Relaxed crystal structures

K6MgO4 (P63mc), relaxed in r2SCAN:
{"group": "P6_3mc", "cell": {"a": 8.45, "c": 6.573}, "sites": [["K", "6c", 0.1444, 0.8556, 0], ["K", "6c", 0.4644, 0.5356, 0.322], ["Mg", "2b", "1/3", "2/3", 0.7168], ["O", "2b", "1/3", "2/3", 0.0219], ["O", "6c", 0.2015, 0.7985, 0.6171]]}

Li6MgO4 (P42/nmc), relaxed in r2SCAN:
{"group": "P4_2/nmc", "origin": 2, "cell": {"a": 6.507, "c": 4.613}, "sites": [["Mg", "2b", 0.75, 0.25, 0.25], ["Li", "4d", 0.25, 0.25, 0.2036], ["Li", "8f", 0.4671, 0.5329, 0.25], ["O", "8g", 0.25, 1.0105, 0.9649]]}

Li6BeO4 (P42/nmc), relaxed in r2SCAN:
{"group": "P4_2/nmc", "origin": 2, "cell": {"a": 6.129, "c": 4.542}, "sites": [["Be", "2b", 0.75, 0.25, 0.25], ["Li", "4d", 0.25, 0.25, 0.1636], ["Li", "8f", 0.4677, 0.5323, 0.25], ["O", "8g", 0.25, 0.9913, 0.9405]]}

Li6BeO4 (P63mc), relaxed in r2SCAN:
{"group": "P6_3mc", "cell": {"a": 6.283, "c": 4.885}, "sites": [["Li", "6c", 0.1431, 0.8569, 0], ["Li", "6c", 0.4619, 0.5381, 0.3314], ["Be", "2b", "1/3", "2/3", 0.7249], ["O", "2b", "1/3", "2/3", 0.059], ["O", "6c", 0.1895, 0.8105, 0.6129]]}

Li6BeO4 (Fd-3m), relaxed in r2SCAN:
{"group": "Fd-3m", "origin": 2, "cell": {"a": 8.887}, "sites": [["Be", "8a", 0.125, 0.125, 0.125], ["Li", "48f", 0.3887, 0.125, 0.125], ["O", "32e", 0.2355, 0.2355, 0.2355]]}

Li6BeO4 (P-43m), relaxed in r2SCAN:
{"group": "P-43m", "cell": {"a": 4.507}, "sites": [["Be", "1a", 0, 0, 0], ["Li", "3d", 0.5, 0, 0], ["Li", "3c", 0, 0.5, 0.5], ["O", "4e", 0.2158, 0.2158, 0.2158]]}

Li6BeO4 (Pban), relaxed in r2SCAN:
{"group": "Pban", "origin": 1, "cell": {"a": 8.651, "b": 4.487, "c": 4.454}, "sites": [["Be", "2a", 0, 0, 0], ["Li", "2c", 0.5, 0, 0.5], ["Li", "2d", 0, 0, 0.5], ["Li", "4g", 0.2868, 0, 0], ["Li", "4h", 0.249, 0, 0.5], ["O", "8m", 0.1191, 0.2089, 0.2359]]}

Li6BeO4 (C2/c), relaxed in r2SCAN:
{"group": "C2/c", "cell": {"a": 9.778, "b": 4.516, "c": 8.742, "beta": 116.59}, "sites": [["Be", "4e", 0, 0.7656, 0.25], ["Li", "8f", -0.0086, 0.7493, 0.5247], ["Li", "8f", 0.2618, 0.783, 0.3795], ["Li", "8f", 0.2148, 0.2798, 0.3593], ["O", "8f", 0.1179, 0.9637, 0.4262], ["O", "8f", 0.8805, 0.5621, 0.3103]]}

Li6BeO4 (Cmcm), relaxed in r2SCAN:
{"group": "Cmcm", "cell": {"a": 6.327, "b": 8.969, "c": 6.101}, "sites": [["Be", "4c", 0, 0.1434, 0.25], ["Li", "4c", 0, 0.892, 0.25], ["Li", "4c", 0, 0.6281, 0.25], ["Li", "16h", 0.268, 0.1248, 0.5292], ["O", "8f", 0, 0.2369, 0.489], ["O", "8g", 0.2227, 0.0301, 0.25]]}

Li6BeO4 (P-4m2), relaxed in r2SCAN:
{"group": "P-4m2", "cell": {"a": 3.091, "c": 8.798}, "sites": [["Be", "1a", 0, 0, 0], ["Li", "2e", 0, 0, 0.2523], ["Li", "2f", 0.5, 0.5, 0.2174], ["Li", "1c", 0.5, 0.5, 0.5], ["Li", "1d", 0, 0, 0.5], ["O", "2g", 0, 0.5, 0.1038], ["O", "2g", 0, 0.5, 0.6315]]}

Li6MgO4 (R-3m), relaxed in r2SCAN:
{"group": "R-3m", "cell": {"a": 3.15, "c": 31.267}, "sites": [["Mg", "3a", 0, 0, 0], ["Li", "6c", 0, 0, 0.2736], ["Li", "6c", 0, 0, 0.4357], ["Li", "6c", 0, 0, 0.1453], ["O", "6c", 0, 0, 0.3714], ["O", "6c", 0, 0, 0.2095]]}
